Relaxed structures from a DFT study of a Ga vacancy near the interface of pseudomorphic Al0.5Ga0.5N on GaN(0001)

They can include metastable forms and reference structures, such as a clean host or a free molecule. Learned potentials proposed many of the starting structures, and made any amorphous part.

A periodic cell (Al40Ga119N160, charge -2, net moment 1 μB), relaxed in r2SCAN:
319
Lattice="12.7344 0 0 0 11.0283 0 0 0 25.6158" pbc="T T T"
N 0.001 1.839 0.727
N 3.182 1.836 0.68
N 6.37 1.839 0.728
N 9.549 1.838 0.684
N 1.59 4.593 0.674
N 4.778 4.596 0.721
N 7.958 4.594 0.682
N 11.144 4.596 0.727
N 3.186 7.353 0.705
N 6.366 7.351 0.677
N 9.553 7.354 0.729
N 12.732 7.351 0.675
N 1.593 10.11 0.722
N 4.774 10.108 0.676
N 7.962 10.111 0.729
N 11.14 10.109 0.684
Ga 1.597 0.921 1.337
Ga 4.77 0.915 1.325
Ga 7.964 0.922 1.342
Ga 11.138 0.916 1.33
Ga 0.007 3.68 1.338
Ga 3.178 3.674 1.322
Ga 6.371 3.68 1.339
Ga 9.546 3.674 1.33
Ga 1.59 6.431 1.315
Ga 4.777 6.437 1.329
Ga 7.953 6.431 1.327
Ga 11.149 6.437 1.339
Ga 3.188 9.189 1.329
Ga 6.361 9.187 1.325
Ga 9.556 9.193 1.343
Ga 12.731 9.186 1.324
N 1.593 0.92 3.299
N 4.773 0.918 3.291
N 7.961 0.92 3.302
N 11.14 0.918 3.295
N 0.002 3.677 3.299
N 3.181 3.675 3.289
N 6.369 3.677 3.3
N 9.549 3.675 3.295
N 1.59 6.432 3.285
N 4.776 6.434 3.293
N 7.957 6.432 3.293
N 11.145 6.434 3.3
N 3.185 9.19 3.293
N 6.365 9.189 3.291
N 9.553 9.191 3.302
N 12.732 9.189 3.291
Ga 0 1.838 3.925
Ga 3.184 1.839 3.926
Ga 6.365 1.838 3.925
Ga 9.552 1.838 3.931
Ga 1.593 4.597 3.925
Ga 4.774 4.596 3.922
Ga 7.959 4.596 3.929
Ga 11.142 4.595 3.925
Ga 0.002 7.352 3.926
Ga 3.183 7.351 3.921
Ga 6.366 7.352 3.926
Ga 9.55 7.351 3.926
Ga 1.592 10.108 3.922
Ga 4.775 10.109 3.926
Ga 7.957 10.108 3.926
Ga 11.144 10.109 3.929
N -0.001 1.838 5.885
N 3.183 1.838 5.885
N 6.366 1.838 5.885
N 9.551 1.838 5.889
N 1.592 4.595 5.884
N 4.774 4.595 5.882
N 7.959 4.595 5.887
N 11.142 4.595 5.885
N 0 7.352 5.885
N 3.183 7.352 5.881
N 6.367 7.352 5.885
N 9.55 7.351 5.885
N 1.591 10.108 5.882
N 4.775 10.109 5.884
N 7.958 10.109 5.886
N 11.143 10.109 5.887
Ga 1.591 0.918 6.521
Ga 4.775 0.919 6.522
Ga 7.957 0.919 6.523
Ga 11.143 0.919 6.524
Ga 0 3.676 6.522
Ga 3.183 3.676 6.521
Ga 6.365 3.676 6.522
Ga 9.551 3.676 6.524
Ga 1.592 6.433 6.521
Ga 4.774 6.432 6.521
Ga 7.958 6.433 6.523
Ga 11.142 6.433 6.522
Ga 0.001 9.19 6.522
Ga 3.183 9.189 6.521
Ga 6.366 9.19 6.522
Ga 9.55 9.19 6.523
N 1.59 0.918 8.477
N 4.775 0.918 8.474
N 7.958 0.919 8.479
N 11.142 0.919 8.477
N -0.001 3.675 8.478
N 3.183 3.676 8.474
N 6.365 3.676 8.478
N 9.55 3.676 8.477
N 1.591 6.432 8.473
N 4.774 6.432 8.476
N 7.958 6.433 8.476
N 11.141 6.432 8.478
N -0.001 9.19 8.475
N 3.182 9.189 8.475
N 6.366 9.19 8.475
N 9.55 9.189 8.478
Ga 3.184 1.838 9.117
Ga 6.364 1.837 9.121
Ga 9.551 1.838 9.12
Ga 12.733 1.837 9.121
Ga 1.592 4.596 9.118
Ga 4.773 4.594 9.121
Ga 7.959 4.595 9.119
Ga 11.141 4.594 9.122
Ga 0.001 7.352 9.118
Ga 3.181 7.351 9.12
Ga 6.366 7.352 9.118
Ga 9.549 7.351 9.121
Ga 1.59 10.108 9.12
Ga 4.774 10.109 9.117
Ga 7.957 10.108 9.12
Ga 11.143 10.109 9.118
N 3.185 1.838 11.064
N 6.363 1.836 11.072
N 9.552 1.84 11.069
N 12.731 1.836 11.072
N 1.593 4.596 11.065
N 4.771 4.593 11.071
N 7.96 4.596 11.067
N 11.139 4.593 11.073
N 3.18 7.35 11.068
N 9.547 7.35 11.072
N 0.002 7.352 11.065
N 6.367 7.352 11.065
N 1.589 10.107 11.07
N 4.775 10.109 11.064
N 7.956 10.108 11.071
N 11.143 10.11 11.066
Ga 1.593 0.918 11.714
Ga 4.771 0.916 11.724
Ga 7.958 0.919 11.714
Ga 11.14 0.917 11.724
Ga 0.002 3.677 11.715
Ga 3.18 3.673 11.726
Ga 6.366 3.677 11.715
Ga 9.547 3.676 11.726
Ga 1.591 6.432 11.728
Ga 4.772 6.434 11.716
Ga 7.954 6.432 11.724
Ga 11.144 6.434 11.714
Ga 3.183 9.187 11.716
Ga 6.363 9.188 11.722
Ga 9.551 9.19 11.713
Ga 12.732 9.187 11.724
N 1.623 0.936 13.654
N 4.743 0.9 13.678
N 7.99 0.938 13.657
N 11.11 0.901 13.68
N 0.031 3.695 13.657
N 3.15 3.654 13.677
N 6.398 3.695 13.656
N 9.518 3.659 13.683
N 1.561 6.414 13.677
N 7.926 6.415 13.678
N 4.803 6.452 13.653
N 11.174 6.451 13.656
N 3.214 9.205 13.653
N 6.336 9.172 13.673
N 9.581 9.209 13.656
N 12.701 9.171 13.675
Ga 0.005 1.839 14.293
Al 3.182 1.836 14.282
Ga 6.364 1.84 14.294
Al 9.55 1.839 14.276
Al 1.594 4.598 14.286
Ga 4.772 4.599 14.298
Al 7.955 4.597 14.28
Ga 11.147 4.598 14.294
Al 0.005 7.351 14.284
Ga 3.183 7.352 14.321
Al 6.361 7.352 14.279
Ga 9.551 7.352 14.293
Ga 1.595 10.105 14.297
Al 4.772 10.105 14.279
Ga 7.957 10.108 14.29
Al 11.144 10.107 14.276
N 3.151 1.808 16.166
N 9.517 1.823 16.164
N 0.028 1.853 16.237
N 6.397 1.855 16.238
N 1.562 4.569 16.159
N 4.799 4.604 16.231
N 7.923 4.58 16.167
N 11.173 4.615 16.243
N 6.334 7.34 16.153
N 12.699 7.337 16.157
N 3.214 7.369 16.25
N 9.579 7.371 16.237
N 1.613 10.123 16.23
N 4.749 10.087 16.153
N 7.99 10.129 16.237
N 11.105 10.092 16.161
Al 1.598 0.909 16.825
Ga 4.764 0.898 16.832
Al 7.962 0.923 16.812
Ga 11.136 0.913 16.817
Al 0.015 3.683 16.822
Ga 3.172 3.671 16.824
Al 6.362 3.684 16.825
Ga 9.541 3.679 16.821
Ga 7.935 6.438 16.831
Al 11.157 6.445 16.821
Ga 6.35 9.181 16.822
Al 9.555 9.193 16.811
Ga 12.731 9.178 16.82
Ga 1.604 6.437 16.911
Al 4.77 6.441 16.883
Al 3.19 9.181 16.882
N 8.005 0.934 18.702
N 1.602 0.959 18.71
N 0.01 3.66 18.709
N 6.424 3.672 18.708
N 4.972 6.362 18.68
N 11.141 6.465 18.707
N 9.585 9.216 18.702
N 3.224 9.397 18.679
N 4.773 0.927 18.783
N 11.098 0.893 18.773
N 3.148 3.642 18.775
N 9.519 3.659 18.776
N 1.385 6.31 18.76
N 7.957 6.426 18.782
N 6.347 9.178 18.775
N 12.688 9.175 18.773
Al 3.178 1.827 19.329
Ga 6.386 1.848 19.337
Al 9.546 1.837 19.335
Ga 12.733 1.834 19.338
Al 1.578 4.602 19.324
Ga 4.774 4.632 19.32
Al 7.948 4.603 19.331
Ga 11.16 4.612 19.327
Al 0.008 7.335 19.325
Al 6.342 7.336 19.33
Ga 9.556 7.362 19.34
Ga 1.627 10.087 19.321
Al 4.752 10.1 19.329
Ga 7.963 10.111 19.335
Al 11.139 10.102 19.336
N 3.148 1.811 21.235
N 9.516 1.819 21.235
N 1.551 4.551 21.237
N 7.926 4.578 21.235
N 6.351 7.339 21.241
N 12.68 7.339 21.237
N 4.757 10.102 21.241
N 11.102 10.091 21.236
N 0.021 1.853 21.312
N 6.41 1.855 21.312
N 4.812 4.592 21.308
N 11.172 4.617 21.304
N 9.582 7.377 21.314
N 1.608 10.138 21.308
N 7.996 10.13 21.308
N 3.212 7.367 21.511
Ga 3.176 3.669 21.849
Ga 1.565 6.415 21.797
Al 4.805 6.416 21.82
Al 3.186 9.223 21.82
Al 1.591 0.922 21.857
Ga 4.772 0.918 21.855
Al 7.966 0.92 21.865
Ga 11.132 0.912 21.862
Al 0 3.674 21.86
Al 6.374 3.675 21.858
Ga 9.543 3.675 21.856
Ga 7.955 6.433 21.859
Al 11.144 6.439 21.861
Ga 6.359 9.186 21.856
Al 9.555 9.194 21.866
Ga 12.728 9.185 21.853
N 1.626 0.944 23.765
N 4.744 0.904 23.829
N 7.998 0.939 23.769
N 11.106 0.898 23.832
N 0.031 3.695 23.765
N 3.149 3.654 23.826
N 6.408 3.696 23.765
N 9.517 3.655 23.828
N 1.549 6.408 23.812
N 4.822 6.448 23.752
N 7.929 6.412 23.832
N 11.175 6.453 23.767
N 3.22 9.223 23.752
N 6.337 9.172 23.831
N 9.587 9.212 23.77
N 12.697 9.172 23.829
Ga 3.187 7.354 24.341
Ga 0.005 1.841 24.381
Al 3.182 1.838 24.387
Ga 6.373 1.842 24.381
Al 9.549 1.837 24.394
Al 1.589 4.596 24.378
Ga 4.78 4.597 24.37
Al 7.958 4.594 24.391
Ga 11.147 4.598 24.381
Al 0 7.349 24.38
Al 6.366 7.351 24.384
Ga 9.556 7.355 24.383
Ga 1.597 10.112 24.371
Al 4.774 10.11 24.383
Ga 7.964 10.112 24.384
Al 11.141 10.107 24.393

A periodic cell (Al40Ga119N160, charge +2, net moment 1 μB), relaxed in r2SCAN:
319
Lattice="12.7344 0 0 0 11.0283 0 0 0 25.6158" pbc="T T T"
N 0 1.835 0.734
N 3.181 1.833 0.689
N 6.365 1.836 0.735
N 9.547 1.835 0.688
N 1.587 4.589 0.685
N 4.774 4.593 0.732
N 7.953 4.592 0.685
N 11.141 4.593 0.731
N 6.362 7.349 0.685
N 9.548 7.35 0.733
N 12.729 7.347 0.686
N 3.183 7.35 0.717
N 1.592 10.106 0.734
N 4.772 10.105 0.686
N 7.958 10.108 0.734
N 11.139 10.106 0.691
Ga 1.584 6.427 1.347
Ga 1.594 0.919 1.366
Ga 4.768 0.912 1.357
Ga 7.964 0.921 1.366
Ga 11.134 0.913 1.355
Ga 0.001 3.677 1.364
Ga 3.174 3.67 1.353
Ga 6.371 3.677 1.366
Ga 9.542 3.671 1.352
Ga 4.776 6.436 1.361
Ga 7.95 6.427 1.353
Ga 11.144 6.432 1.363
Ga 3.188 9.187 1.362
Ga 6.36 9.184 1.353
Ga 9.554 9.19 1.365
Ga 12.726 9.182 1.353
N 1.591 0.916 3.311
N 4.771 0.914 3.305
N 7.957 0.917 3.311
N 11.137 0.915 3.304
N 3.179 3.672 3.303
N 6.365 3.674 3.311
N 9.545 3.672 3.302
N 12.733 3.674 3.31
N 1.588 6.429 3.299
N 4.773 6.431 3.307
N 7.953 6.429 3.303
N 11.141 6.431 3.309
N 3.183 9.187 3.308
N 6.362 9.186 3.303
N 9.549 9.188 3.311
N 12.73 9.186 3.303
Ga 3.181 1.835 3.946
Ga 6.363 1.835 3.944
Ga 9.549 1.836 3.946
Ga 12.73 1.834 3.942
Ga 1.589 4.593 3.944
Ga 4.771 4.592 3.942
Ga 7.957 4.593 3.946
Ga 11.138 4.591 3.941
Ga 3.179 7.348 3.942
Ga 6.364 7.349 3.945
Ga 9.546 7.349 3.941
Ga 12.732 7.349 3.943
Ga 1.589 10.105 3.941
Ga 4.773 10.106 3.946
Ga 7.955 10.106 3.943
Ga 11.14 10.107 3.945
N 3.181 1.834 5.898
N 6.363 1.835 5.897
N 9.547 1.835 5.899
N 12.731 1.833 5.895
N 1.589 4.591 5.897
N 4.772 4.592 5.896
N 7.955 4.592 5.898
N 11.138 4.591 5.894
N 3.18 7.348 5.896
N 6.363 7.349 5.898
N 9.546 7.349 5.895
N 12.731 7.348 5.896
N 1.589 10.105 5.895
N 4.772 10.106 5.899
N 7.955 10.106 5.897
N 11.139 10.106 5.897
Ga 1.588 0.915 6.528
Ga 4.772 0.916 6.53
Ga 7.955 0.916 6.53
Ga 11.139 0.916 6.528
Ga 3.18 3.672 6.527
Ga 6.363 3.673 6.529
Ga 9.547 3.673 6.529
Ga 12.729 3.671 6.526
Ga 1.588 6.429 6.528
Ga 4.771 6.429 6.529
Ga 7.955 6.429 6.528
Ga 11.137 6.429 6.525
Ga 3.179 9.186 6.529
Ga 6.364 9.187 6.529
Ga 9.547 9.186 6.528
Ga 12.731 9.187 6.525
N 1.588 0.915 8.488
N 4.772 0.916 8.488
N 7.954 0.917 8.489
N 11.138 0.916 8.485
N 3.181 3.67 8.484
N 6.362 3.672 8.489
N 9.545 3.673 8.486
N 12.727 3.67 8.484
N 1.587 6.428 8.486
N 4.771 6.428 8.49
N 7.954 6.429 8.485
N 11.135 6.428 8.483
N 3.18 9.186 8.489
N 6.364 9.187 8.486
N 9.547 9.186 8.487
N 12.731 9.188 8.481
Ga 3.18 1.834 9.114
Ga 6.362 1.835 9.116
Ga 9.549 1.836 9.112
Ga 12.729 1.833 9.114
Ga 1.587 4.586 9.105
Ga 4.77 4.589 9.113
Ga 7.955 4.592 9.114
Ga 11.137 4.59 9.112
Ga 3.177 7.347 9.112
Ga 6.365 7.349 9.109
Ga 9.544 7.347 9.112
Ga 12.726 7.35 9.103
Ga 1.585 10.105 9.111
Ga 4.774 10.107 9.11
Ga 7.956 10.107 9.113
Ga 11.14 10.107 9.11
N 3.181 1.833 11.08
N 6.36 1.836 11.083
N 9.551 1.838 11.072
N 12.729 1.829 11.079
N 1.588 4.58 11.063
N 4.768 4.587 11.08
N 7.954 4.593 11.077
N 11.135 4.589 11.075
N 3.174 7.345 11.081
N 9.541 7.347 11.075
N 6.366 7.352 11.072
N 12.722 7.352 11.06
N 1.585 10.105 11.077
N 4.777 10.109 11.073
N 7.957 10.108 11.078
N 11.143 10.107 11.071
Ga 1.587 0.914 11.698
Ga 4.771 0.916 11.705
Ga 7.959 0.922 11.692
Ga 11.136 0.914 11.704
Ga 3.175 3.67 11.705
Ga 6.363 3.675 11.7
Ga 9.544 3.674 11.706
Ga 12.727 3.669 11.692
Ga 1.567 6.417 11.674
Ga 4.777 6.427 11.681
Ga 7.953 6.429 11.704
Ga 11.135 6.429 11.691
Ga 3.182 9.192 11.68
Ga 6.367 9.189 11.696
Ga 9.552 9.186 11.69
Ga 12.729 9.183 11.7
N 1.521 6.388 13.634
N 11.16 6.446 13.65
N 1.621 0.927 13.669
N 4.744 0.896 13.688
N 7.99 0.946 13.654
N 11.108 0.898 13.678
N 0.02 3.682 13.653
N 3.15 3.653 13.69
N 6.388 3.696 13.673
N 9.511 3.661 13.681
N 4.806 6.448 13.653
N 7.92 6.415 13.684
N 3.217 9.207 13.651
N 6.345 9.177 13.676
N 9.588 9.205 13.65
N 12.708 9.167 13.682
Al 9.554 1.844 14.247
Al 1.575 4.585 14.245
Ga 3.134 7.321 14.157
Al 12.721 7.339 14.244
Al 6.368 7.361 14.232
Al 4.787 10.104 14.231
Ga 7.977 10.119 14.242
Al 11.146 10.108 14.244
Al 3.182 1.831 14.252
Ga 6.368 1.836 14.261
Ga 12.728 1.833 14.262
Ga 4.767 4.596 14.256
Al 7.956 4.597 14.254
Ga 11.138 4.594 14.261
Ga 9.548 7.351 14.259
Ga 1.592 10.099 14.251
N 9.529 1.833 16.15
N 1.547 4.553 16.142
N 3.123 7.315 16.082
N 12.68 7.326 16.14
N 11.125 10.091 16.148
N 0.036 1.836 16.233
N 3.154 1.806 16.162
N 6.388 1.861 16.239
N 7.913 4.581 16.162
N 11.169 4.61 16.229
N 6.32 7.359 16.158
N 9.563 7.37 16.229
N 4.761 10.07 16.159
N 8.025 10.154 16.206
N 4.785 4.652 16.283
N 1.656 10.087 16.272
Al 4.694 6.508 16.619
Al 3.21 9.081 16.615
Al 1.598 0.898 16.768
Ga 4.767 0.904 16.778
Al 7.981 0.944 16.773
Ga 11.135 0.912 16.787
Ga 3.149 3.667 16.771
Al 6.36 3.692 16.774
Ga 9.543 3.681 16.792
Al 12.731 3.668 16.786
Ga 1.549 6.405 16.834
Ga 7.939 6.432 16.782
Al 11.135 6.433 16.789
Ga 6.431 9.226 16.773
Al 9.572 9.194 16.773
Ga 12.723 9.16 16.766
N 4.662 7.476 18.407
N 4.027 8.575 18.404
N 1.618 0.903 18.68
N 8.03 0.986 18.674
N 0.02 3.671 18.686
N 6.387 3.695 18.686
N 1.444 6.337 18.726
N 11.14 6.46 18.687
N 9.617 9.206 18.672
N 12.678 9.151 18.744
N 4.737 0.847 18.755
N 11.105 0.895 18.76
N 3.12 3.597 18.751
N 9.505 3.685 18.758
N 7.865 6.431 18.75
N 6.539 9.293 18.752
Al 3.162 1.761 19.34
Ga 6.409 1.796 19.33
Al 9.563 1.875 19.332
Ga 12.698 1.872 19.339
Al 1.562 4.612 19.329
Al 7.948 4.615 19.338
Ga 11.147 4.615 19.324
Al 0.007 7.306 19.327
Ga 9.553 7.36 19.328
Al 11.11 10.105 19.331
Ga 4.747 4.224 19.444
Al 6.467 7.53 19.358
Al 4.978 10.101 19.359
Ga 1.276 10.249 19.448
Ga 8.094 10.189 19.351
N 3.15 1.808 21.222
N 9.52 1.824 21.221
N 1.546 4.554 21.223
N 7.917 4.578 21.221
N 6.324 7.343 21.204
N 12.68 7.326 21.222
N 4.747 10.08 21.204
N 11.114 10.085 21.22
N 0.032 1.845 21.292
N 6.399 1.853 21.282
N 4.803 4.602 21.283
N 11.17 4.612 21.287
N 9.568 7.373 21.287
N 1.62 10.126 21.289
N 8.011 10.142 21.307
N 3.199 7.359 21.483
Ga 1.55 6.407 21.846
Al 1.594 0.943 21.899
Ga 4.77 0.916 21.881
Al 7.979 0.93 21.886
Ga 11.129 0.91 21.881
Ga 3.13 3.662 21.9
Al 6.401 3.668 21.892
Ga 9.547 3.675 21.874
Al 12.725 3.675 21.874
Al 4.799 6.429 21.865
Ga 7.954 6.426 21.876
Al 11.133 6.429 21.869
Ga 12.695 9.146 21.902
Al 3.195 9.208 21.869
Ga 6.381 9.196 21.895
Al 9.561 9.19 21.886
N 1.627 0.936 23.769
N 4.742 0.894 23.821
N 7.993 0.943 23.767
N 11.105 0.896 23.826
N 3.147 3.65 23.83
N 0.03 3.69 23.761
N 6.399 3.693 23.763
N 9.511 3.656 23.823
N 1.546 6.404 23.819
N 4.818 6.444 23.75
N 7.919 6.413 23.82
N 11.17 6.452 23.758
N 3.219 9.219 23.754
N 6.335 9.17 23.826
N 9.589 9.209 23.768
N 12.699 9.167 23.832
Al 3.181 1.829 24.422
Ga 6.373 1.837 24.415
Al 9.547 1.839 24.416
Ga 12.732 1.84 24.412
Al 1.578 4.589 24.414
Ga 4.779 4.593 24.413
Al 7.956 4.593 24.414
Ga 11.143 4.597 24.405
Ga 3.18 7.347 24.387
Al 6.365 7.348 24.415
Al 12.724 7.34 24.413
Ga 9.554 7.352 24.409
Ga 1.593 10.109 24.415
Al 4.774 10.106 24.418
Ga 7.971 10.115 24.412
Al 11.136 10.107 24.421

A periodic cell (Al40Ga119N160, charge +2, net moment 1 μB), relaxed in r2SCAN:
319
Lattice="12.7344 0 0 0 11.0283 0 0 0 25.6158" pbc="T T T"
N 1.6 4.611 0.65
N 0.015 1.848 0.714
N 3.191 1.849 0.67
N 6.378 1.847 0.725
N 9.561 1.843 0.677
N 4.785 4.61 0.703
N 7.967 4.6 0.677
N 11.157 4.603 0.712
N 0.018 7.353 0.65
N 3.195 7.36 0.695
N 6.372 7.356 0.663
N 9.568 7.359 0.719
N 1.61 10.113 0.7
N 4.779 10.113 0.663
N 7.973 10.117 0.727
N 11.157 10.113 0.672
Ga 1.608 0.927 1.347
Ga 4.777 0.923 1.34
Ga 11.149 0.922 1.341
Ga 0.018 3.688 1.347
Ga 3.186 3.685 1.333
Ga 9.557 3.679 1.342
Ga 1.599 6.438 1.338
Ga 7.964 6.437 1.339
Ga 11.163 6.441 1.348
Ga 0.01 9.19 1.333
Ga 3.2 9.199 1.35
Ga 6.37 9.193 1.337
Ga 7.975 0.931 1.36
Ga 6.38 3.689 1.353
Ga 4.79 6.444 1.35
Ga 9.57 9.2 1.356
N 1.598 0.921 3.295
N 4.777 0.92 3.292
N 7.965 0.924 3.306
N 11.147 0.921 3.294
N 0.009 3.681 3.295
N 3.185 3.68 3.286
N 6.37 3.682 3.3
N 9.554 3.679 3.295
N 1.596 6.436 3.287
N 4.78 6.439 3.296
N 7.961 6.437 3.292
N 11.152 6.438 3.296
N 0.005 9.19 3.286
N 3.19 9.192 3.296
N 6.368 9.192 3.291
N 9.558 9.194 3.303
Ga 0.005 1.84 3.935
Ga 3.188 1.842 3.937
Ga 6.368 1.841 3.938
Ga 9.557 1.842 3.942
Ga 1.597 4.599 3.939
Ga 4.777 4.598 3.937
Ga 7.963 4.599 3.94
Ga 11.147 4.598 3.935
Ga 0.006 7.356 3.939
Ga 3.187 7.355 3.938
Ga 6.372 7.356 3.94
Ga 9.555 7.354 3.936
Ga 1.596 10.111 3.935
Ga 4.78 10.112 3.94
Ga 7.962 10.111 3.938
Ga 11.15 10.112 3.939
N -0.001 1.837 5.891
N 3.182 1.838 5.893
N 6.363 1.838 5.894
N 9.55 1.838 5.896
N 1.591 4.595 5.893
N 4.772 4.595 5.893
N 7.956 4.595 5.895
N 11.141 4.594 5.891
N -0.001 7.352 5.893
N 3.181 7.352 5.893
N 6.364 7.352 5.894
N 9.549 7.351 5.892
N 1.591 10.108 5.891
N 4.773 10.109 5.895
N 7.956 10.108 5.894
N 11.143 10.108 5.894
Ga 1.59 0.918 6.531
Ga 4.772 0.918 6.532
Ga 7.955 0.918 6.53
Ga 11.142 0.918 6.53
Ga 3.181 3.675 6.532
Ga 6.363 3.676 6.531
Ga 9.548 3.676 6.53
Ga 12.732 3.675 6.529
Ga 1.59 6.432 6.531
Ga 4.772 6.432 6.532
Ga 7.956 6.433 6.531
Ga 11.14 6.432 6.529
Ga -0.001 9.19 6.53
Ga 3.181 9.189 6.532
Ga 6.364 9.189 6.532
Ga 9.548 9.189 6.53
N 1.585 0.913 8.493
N 4.766 0.914 8.493
N 7.948 0.915 8.492
N 11.136 0.914 8.489
N 3.176 3.671 8.491
N 6.356 3.672 8.493
N 9.541 3.673 8.489
N 12.726 3.671 8.491
N 1.583 6.428 8.49
N 4.765 6.429 8.493
N 7.948 6.43 8.49
N 11.133 6.429 8.49
N 3.175 9.185 8.493
N 6.357 9.186 8.491
N 9.542 9.186 8.492
N 12.728 9.186 8.489
Ga 3.176 1.834 9.126
Ga 6.355 1.834 9.125
Ga 9.543 1.834 9.116
Ga 12.726 1.832 9.122
Ga 1.584 4.589 9.12
Ga 4.764 4.591 9.127
Ga 7.949 4.592 9.121
Ga 11.133 4.59 9.121
Ga 3.173 7.347 9.125
Ga 6.357 7.349 9.124
Ga 9.539 7.346 9.122
Ga 12.726 7.348 9.119
Ga 1.583 10.103 9.125
Ga 4.767 10.104 9.125
Ga 7.947 10.104 9.123
Ga 11.136 10.104 9.119
N 3.173 1.832 11.094
N 6.347 1.831 11.093
N 9.539 1.831 11.078
N 12.722 1.826 11.089
N 1.58 4.585 11.083
N 4.755 4.59 11.095
N 7.941 4.59 11.085
N 11.127 4.585 11.087
N 3.164 7.342 11.091
N 6.348 7.347 11.089
N 9.53 7.341 11.089
N 12.72 7.346 11.082
N 1.579 10.096 11.094
N 4.761 10.1 11.091
N 7.939 10.1 11.09
N 11.134 10.1 11.083
Ga 1.58 0.906 11.712
Ga 4.759 0.906 11.726
Ga 7.945 0.914 11.704
Ga 11.127 0.909 11.712
Ga 3.166 3.669 11.727
Ga 6.348 3.672 11.712
Ga 9.531 3.667 11.711
Ga 12.722 3.666 11.707
Ga 1.57 6.421 11.714
Ga 4.756 6.429 11.717
Ga 7.936 6.426 11.72
Ga 11.127 6.426 11.705
Ga 3.171 9.177 11.717
Ga 6.349 9.181 11.726
Ga 9.537 9.183 11.702
Ga 12.721 9.178 11.723
N 1.611 0.913 13.682
N 4.727 0.881 13.709
N 7.969 0.933 13.667
N 11.095 0.89 13.687
N 9.493 3.65 13.686
N 0.013 3.678 13.672
N 3.134 3.652 13.714
N 6.366 3.692 13.682
N 1.53 6.396 13.687
N 4.771 6.449 13.69
N 7.894 6.411 13.702
N 11.151 6.441 13.67
N 3.199 9.181 13.69
N 6.315 9.162 13.712
N 9.565 9.2 13.664
N 12.696 9.157 13.708
Al 3.168 1.826 14.267
Ga 6.349 1.833 14.276
Al 9.534 1.83 14.254
Ga 12.72 1.819 14.269
Al 1.564 4.59 14.275
Ga 4.752 4.602 14.292
Al 7.936 4.588 14.262
Ga 11.12 4.581 14.262
Ga 3.13 7.322 14.292
Al 6.333 7.344 14.282
Ga 9.526 7.345 14.264
Al 12.717 7.329 14.273
Ga 1.589 10.087 14.289
Al 4.753 10.089 14.284
Ga 7.946 10.106 14.267
Al 11.128 10.098 14.255
N 0.024 1.817 16.24
N 3.137 1.806 16.172
N 9.504 1.811 16.157
N 1.523 4.557 16.182
N 7.896 4.571 16.166
N 11.144 4.59 16.23
N 6.275 7.328 16.208
N 12.668 7.307 16.18
N 9.541 7.361 16.234
N 4.709 10.055 16.211
N 7.977 10.129 16.237
N 11.1 10.076 16.157
N 6.371 1.861 16.251
N 4.77 4.652 16.299
N 3.115 7.315 16.28
N 1.642 10.079 16.294
Al 1.593 0.888 16.795
Ga 4.752 0.904 16.793
Al 7.948 0.927 16.789
Ga 11.117 0.899 16.787
Al 12.703 3.642 16.772
Ga 3.147 3.662 16.777
Al 6.34 3.692 16.799
Ga 9.515 3.661 16.788
Ga 7.918 6.421 16.789
Al 11.101 6.412 16.77
Al 4.69 6.482 16.816
Al 3.185 9.097 16.815
Ga 6.365 9.192 16.802
Al 9.542 9.185 16.783
Ga 12.71 9.163 16.772
Ga 1.493 6.375 16.985
N 1.653 0.864 18.699
N 7.984 0.968 18.688
N 12.731 3.643 18.673
N 3.126 3.657 18.749
N 6.343 3.755 18.702
N 11.126 6.427 18.671
N 12.713 9.14 18.744
N 9.594 9.207 18.683
N 4.733 0.884 18.761
N 11.101 0.883 18.754
N 9.486 3.658 18.754
N 7.882 6.421 18.756
N 3.374 8.915 18.849
N 6.391 9.21 18.767
N 4.622 6.738 18.851
Ga -0.001 1.793 19.323
Al 3.177 1.812 19.33
Al 9.545 1.843 19.325
Ga 6.369 1.865 19.329
Al 1.535 4.53 19.258
Al 7.935 4.605 19.333
Ga 11.118 4.575 19.315
Al 12.66 7.327 19.255
Ga 9.534 7.361 19.322
Al 11.137 10.099 19.321
Ga 8.011 10.152 19.334
Ga 4.711 4.599 19.364
Al 6.424 7.439 19.366
Ga 1.575 10.049 19.36
Al 4.88 10.132 19.366
N 3.623 7.61 19.477
N 3.418 7.491 20.886
N 1.567 4.592 21.144
N 12.727 7.33 21.142
N 3.16 1.832 21.213
N 9.533 1.826 21.214
N 7.935 4.59 21.219
N 6.397 7.367 21.227
N 4.8 10.136 21.226
N 11.133 10.088 21.208
N 0.048 1.855 21.276
N 6.416 1.881 21.283
N 4.812 4.631 21.283
N 11.181 4.614 21.27
N 9.607 7.381 21.277
N 1.644 10.129 21.28
N 8.025 10.15 21.29
Al 12.733 3.675 21.841
Ga 1.539 6.4 21.782
Al 4.875 6.442 21.807
Al 11.153 6.43 21.843
Al 3.241 9.276 21.807
Al 1.608 0.938 21.862
Al 7.984 0.941 21.869
Ga 11.143 0.918 21.863
Ga 4.793 0.958 21.878
Ga 3.18 3.678 21.857
Al 6.396 3.691 21.867
Ga 9.55 3.673 21.864
Ga 7.996 6.432 21.878
Ga 0.002 9.189 21.855
Ga 6.41 9.218 21.89
Al 9.579 9.203 21.867
N 1.645 0.943 23.743
N 0.057 3.709 23.726
N 6.413 3.713 23.75
N 1.599 6.436 23.72
N 4.815 6.481 23.686
N 11.204 6.463 23.728
N 3.245 9.201 23.685
N 4.754 0.913 23.817
N 11.124 0.907 23.811
N 8.008 0.955 23.755
N 3.159 3.668 23.795
N 9.531 3.667 23.813
N 7.944 6.423 23.818
N 6.357 9.186 23.822
N 9.606 9.22 23.752
N 12.719 9.174 23.794
Ga 0.02 1.849 24.389
Al 3.192 1.845 24.4
Al 9.563 1.846 24.404
Ga 6.388 1.855 24.403
Al 1.605 4.602 24.377
Ga 4.791 4.615 24.377
Al 7.971 4.602 24.405
Ga 11.164 4.606 24.386
Al 0.015 7.361 24.377
Ga 3.213 7.369 24.376
Al 6.382 7.365 24.39
Ga 9.579 7.366 24.395
Ga 1.617 10.114 24.374
Al 4.792 10.117 24.39
Ga 7.99 10.129 24.404
Al 11.155 10.116 24.399
